Relaxed structures: Fm-3m K2PdCl6(110) on Fd-3m Ge(110)

1 cell of K2PdCl6(110) on 3 of Ge(110), with [1-10] along [1-1-2]; the film is strained by +1.9% and +1.9% in the plane and −1.1% along its normal. The learned potential PET-MAD placed the film on the substrate, for up to three pairs of terminations. DFT then relaxed up to 6 Å on each side of the interface, with the rest of the substrate held and the rest of the film rigid, and the same atoms of each slab alone.

The interface (42 Cl, 66 Ge, 6 H, 14 K and 7 Pd atoms), relaxed in r2SCAN+rVV10:
135
Lattice="4.0008 5.658 0 -8.0016 5.658 0 0 0 60.48" pbc="T T F"
H 0.011 1.942 7.011
H -6 5.136 7.007
H -1.999 5.136 7.007
H 2.002 5.136 7.007
H -3.99 7.6 7.011
H 0.011 7.6 7.011
Ge -3.997 2.852 8.253
Ge 0.004 2.852 8.253
Ge -1.997 4.229 8.253
Ge 2.004 4.229 8.253
Ge -3.997 8.509 8.253
Ge -1.997 9.887 8.253
Ge 0.004 1.418 10.224
Ge -5.998 5.659 10.224
Ge -1.997 5.659 10.224
Ge 2.004 5.659 10.224
Ge -3.997 7.076 10.224
Ge 0.004 7.076 10.224
Ge -3.999 2.829 12.227
Ge 0.002 2.829 12.227
Ge -5.999 4.246 12.226
Ge -1.998 4.246 12.226
Ge 2.003 4.246 12.226
Ge -3.999 8.487 12.227
Ge 0 1.415 14.227
Ge -6.001 5.658 14.227
Ge -2 5.658 14.227
Ge 2 5.658 14.227
Ge -4.001 7.072 14.227
Ge 0 7.072 14.227
Ge -4.001 2.829 16.228
Ge 0 2.829 16.228
Ge -6.001 4.244 16.228
Ge -2 4.244 16.228
Ge 2 4.244 16.228
Ge -4.001 8.487 16.228
Ge 0 1.415 18.228
Ge -6.001 5.658 18.228
Ge -2 5.658 18.228
Ge 2 5.658 18.228
Ge -4.001 7.072 18.228
Ge 0 7.072 18.228
Ge -4.001 2.829 20.228
Ge 0 2.829 20.228
Ge -6.001 4.244 20.228
Ge -2 4.244 20.228
Ge 2 4.244 20.228
Ge -4.001 8.487 20.228
Ge 0 1.415 22.229
Ge -6.001 5.658 22.229
Ge -2 5.658 22.229
Ge 2 5.658 22.229
Ge -4.001 7.072 22.229
Ge 0 7.072 22.229
Ge -0.016 2.85 24.222
Ge -6.003 4.247 24.232
Ge 2.02 4.217 24.189
Ge -3.986 8.463 24.246
Ge -2.015 4.258 24.252
Ge -0.002 8.471 24.252
Ge 2.019 5.674 26.133
Ge 0.009 1.417 26.212
Ge -5.982 5.701 26.212
Ge -0.018 7.012 26.245
Ge -2.032 5.594 26.317
Ge -3.971 7.104 26.292
Ge 2.188 4.022 27.931
Ge -0.123 3.111 28.01
Ge -2.084 9.743 28.037
Ge -3.93 2.949 28.114
Ge -3.947 8.178 28.532
Ge -2.069 4.544 28.586
Cl 1.991 5.553 29.701
Cl -5.828 5.179 29.989
Cl -0.44 7.601 30.063
Cl 0.368 2.267 30.184
Pd -0.55 0.504 31.435
K -0.365 4.775 31.928
K -4.391 7.273 31.923
Cl 2.66 4.505 32.8
Cl 0.607 1.36 33.212
Cl -3.288 4.589 33.284
Cl -1.413 7.387 33.328
Cl -0.402 4.637 35.013
Pd -2.343 5.978 34.98
Cl -4.279 7.319 35.034
K -2.323 1.757 35.18
K -6.342 4.52 35.163
Cl -3.285 4.625 36.629
Cl -1.379 7.331 36.626
Cl 0.623 1.667 36.729
Cl 2.712 4.626 36.73
Pd -0.332 0.317 38.361
Cl -2.232 1.663 38.365
Cl -6.436 4.627 38.362
K -0.328 4.554 38.362
K -4.343 7.395 38.364
Cl 0.621 1.673 39.991
Cl 2.716 4.625 39.994
Cl -3.289 4.626 40.095
Cl -1.377 7.325 40.094
K -2.342 1.737 41.728
K -6.329 4.554 41.727
Cl -0.434 4.627 41.727
Pd -2.333 5.975 41.726
Cl -4.232 7.321 41.73
Cl -3.285 4.625 43.359
Cl -1.379 7.331 43.356
Cl 0.623 1.667 43.459
Cl 2.712 4.626 43.46
Pd -0.332 0.317 45.091
Cl -2.232 1.663 45.095
Cl -6.436 4.627 45.092
K -0.328 4.554 45.092
K -4.343 7.395 45.093
Cl 0.621 1.673 46.721
Cl 2.716 4.625 46.724
Cl -3.289 4.626 46.825
Cl -1.377 7.325 46.824
K -2.336 1.732 48.439
K -6.339 4.559 48.443
Cl -0.435 4.63 48.433
Cl -4.229 7.316 48.439
Pd -2.331 5.974 48.463
Cl 0.611 1.65 50.139
Cl -3.276 4.641 50.126
Cl 2.721 4.641 50.145
Cl -1.389 7.312 50.126
K -0.14 4.419 51.636
K -4.536 7.533 51.641
Pd -0.334 0.319 51.811
Cl -2.232 1.662 51.79
Cl -6.438 4.63 51.796
Cl 0.631 1.693 53.402
Cl 2.695 4.612 53.403

The strained slab of Fm-3m K2PdCl6(110) alone (42 Cl, 14 K and 7 Pd atoms), relaxed in r2SCAN+rVV10:
63
Lattice="4.0008 5.658 0 -8.0016 5.658 0 0 0 38.4" pbc="T T F"
Cl 0.634 1.698 7.54
Cl 2.693 4.61 7.538
Pd -0.336 0.324 9.131
Cl -2.238 1.67 9.161
Cl -6.435 4.637 9.16
K -0.114 4.411 9.274
K -4.56 7.556 9.271
Cl 0.613 1.666 10.801
Cl -3.28 4.641 10.805
Cl 2.716 4.641 10.801
Cl -1.393 7.317 10.802
K -2.344 1.746 12.468
K -6.335 4.563 12.467
Cl -0.436 4.64 12.486
Pd -2.336 5.98 12.459
Cl -4.236 7.32 12.484
Cl -3.288 4.628 14.102
Cl -1.382 7.335 14.099
Cl 0.62 1.671 14.203
Cl 2.709 4.629 14.203
Pd -0.335 0.321 15.835
Cl -2.235 1.666 15.838
Cl -6.439 4.631 15.835
K -0.33 4.558 15.835
K -4.346 7.399 15.837
Cl 0.618 1.677 17.464
Cl 2.713 4.628 17.467
Cl -3.292 4.629 17.568
Cl -1.38 7.329 17.568
K -2.345 1.741 19.202
K -6.332 4.558 19.201
Cl -0.437 4.631 19.2
Pd -2.335 5.979 19.2
Cl -4.235 7.324 19.203
Cl -3.288 4.628 20.832
Cl -1.382 7.335 20.829
Cl 0.62 1.671 20.933
Cl 2.709 4.629 20.933
Pd -0.335 0.321 22.565
Cl -2.235 1.666 22.568
Cl -6.439 4.631 22.565
K -0.33 4.558 22.566
K -4.346 7.399 22.567
Cl 0.618 1.677 24.194
Cl 2.713 4.628 24.197
Cl -3.292 4.629 24.298
Cl -1.38 7.329 24.298
K -2.339 1.736 25.913
K -6.342 4.563 25.916
Cl -0.438 4.634 25.906
Pd -2.334 5.978 25.937
Cl -4.232 7.32 25.912
Cl 0.608 1.654 27.612
Cl -3.279 4.644 27.599
Cl 2.718 4.644 27.618
Cl -1.392 7.316 27.599
K -0.143 4.423 29.109
K -4.539 7.537 29.115
Pd -0.337 0.322 29.285
Cl -2.235 1.666 29.264
Cl -6.441 4.634 29.269
Cl 0.628 1.697 30.875
Cl 2.692 4.616 30.877
